Relaxed structures: Im-3m Fe(110) on Pm-3m FeCo(110)

6 cells of Fe(110) on 3 of FeCo(110), with [1-11] along [1-11]; the film is strained by −0.9% and −0.9% in the plane and +1.0% along its normal. The learned potential PET-MAD placed the film on the substrate, for up to three pairs of terminations. DFT then relaxed up to 6 Å on each side of the interface, with the rest of the substrate held and the rest of the film rigid, and the same atoms of each slab alone.

The interface (Co18Fe54), relaxed in r2SCAN+rVV10:
72
Lattice="2.8279 3.9993 0 -5.6559 3.9993 0 0 0 35.84" pbc="T T F"
Fe -2.828 2 6.827
Fe 0 2 6.827
Co -4.242 3.999 6.827
Co -1.414 3.999 6.827
Co 1.414 3.999 6.827
Fe -2.828 5.999 6.827
Fe 0 0 8.826
Co -1.414 2 8.826
Co 1.414 2 8.826
Fe -2.828 3.999 8.826
Fe 0 3.999 8.826
Co -1.414 5.999 8.826
Fe -2.828 2 10.826
Fe 0 2 10.826
Co -4.242 3.999 10.826
Co -1.414 3.999 10.826
Co 1.414 3.999 10.826
Fe -2.828 5.999 10.826
Co -1.417 1.999 12.817
Fe -5.653 3.998 12.823
Fe -2.828 3.999 12.825
Fe -0.004 3.999 12.821
Co -4.24 5.998 12.817
Co -1.414 5.999 12.82
Fe -0.001 1.996 14.813
Co -4.238 3.998 14.809
Co -1.416 3.996 14.81
Co 1.411 3.996 14.799
Fe -2.821 5.997 14.835
Fe -0.006 5.997 14.836
Fe -0.007 0.008 16.798
Co -1.404 1.993 16.788
Co 1.4 1.996 16.787
Fe -2.822 4.004 16.842
Fe -0.002 3.978 16.802
Co -1.411 6.002 16.84
Fe 0.013 2.021 18.847
Fe -2.367 2.662 18.915
Fe -4.65 3.402 18.932
Fe 1.429 4.019 18.873
Fe -0.957 4.669 18.938
Fe -3.239 5.407 18.909
Fe 0.486 0.702 20.933
Fe -1.867 1.361 20.93
Fe 1.905 2.694 20.93
Fe -0.448 3.353 20.933
Fe -1.395 6.027 20.949
Fe -2.809 4.027 20.952
Fe 0.018 2.026 22.961
Fe -2.338 2.69 22.961
Fe -4.697 3.364 22.962
Fe 1.432 4.025 22.961
Fe -0.923 4.689 22.962
Fe -3.282 5.362 22.961
Fe 0.489 0.693 24.993
Fe -1.868 1.359 24.993
Fe 1.903 2.692 24.993
Fe -0.454 3.359 24.993
Fe -2.811 4.025 24.993
Fe -1.397 6.025 24.993
Fe 0.017 2.026 27.033
Fe -2.339 2.692 27.033
Fe -4.696 3.359 27.033
Fe 1.431 4.025 27.033
Fe -0.925 4.692 27.033
Fe -3.282 5.358 27.033
Fe 0.489 0.693 29.072
Fe -1.868 1.359 29.072
Fe 1.903 2.692 29.072
Fe -0.454 3.359 29.072
Fe -2.811 4.025 29.072
Fe -1.397 6.025 29.072

The strained slab of Im-3m Fe(110) alone (Fe36), relaxed in r2SCAN+rVV10:
36
Lattice="2.8279 3.9993 0 -5.6559 3.9993 0 0 0 24" pbc="T T F"
Fe 0.013 2.006 6.931
Fe -2.344 2.673 6.932
Fe -4.7 3.339 6.931
Fe 1.427 4.006 6.931
Fe -0.93 4.672 6.932
Fe -3.286 5.339 6.932
Fe -1.872 1.34 8.946
Fe -0.458 3.339 8.946
Fe -2.815 4.006 8.946
Fe -5.171 4.672 8.946
Fe -1.401 6.005 8.946
Fe -3.757 6.672 8.946
Fe 0.013 2.006 10.981
Fe -2.344 2.673 10.981
Fe -4.7 3.339 10.981
Fe 1.427 4.006 10.981
Fe -0.93 4.672 10.981
Fe -3.286 5.339 10.981
Fe -1.872 1.34 13.02
Fe -0.458 3.339 13.02
Fe -2.815 4.006 13.02
Fe -5.172 4.673 13.02
Fe -1.401 6.006 13.02
Fe -3.758 6.672 13.02
Fe 0.013 2.006 15.06
Fe -2.344 2.673 15.06
Fe -4.7 3.339 15.06
Fe 1.427 4.006 15.06
Fe -0.93 4.672 15.06
Fe -3.286 5.339 15.06
Fe -1.872 1.34 17.099
Fe -0.458 3.339 17.099
Fe -2.815 4.006 17.099
Fe -5.172 4.673 17.099
Fe -1.401 6.006 17.099
Fe -3.758 6.672 17.099
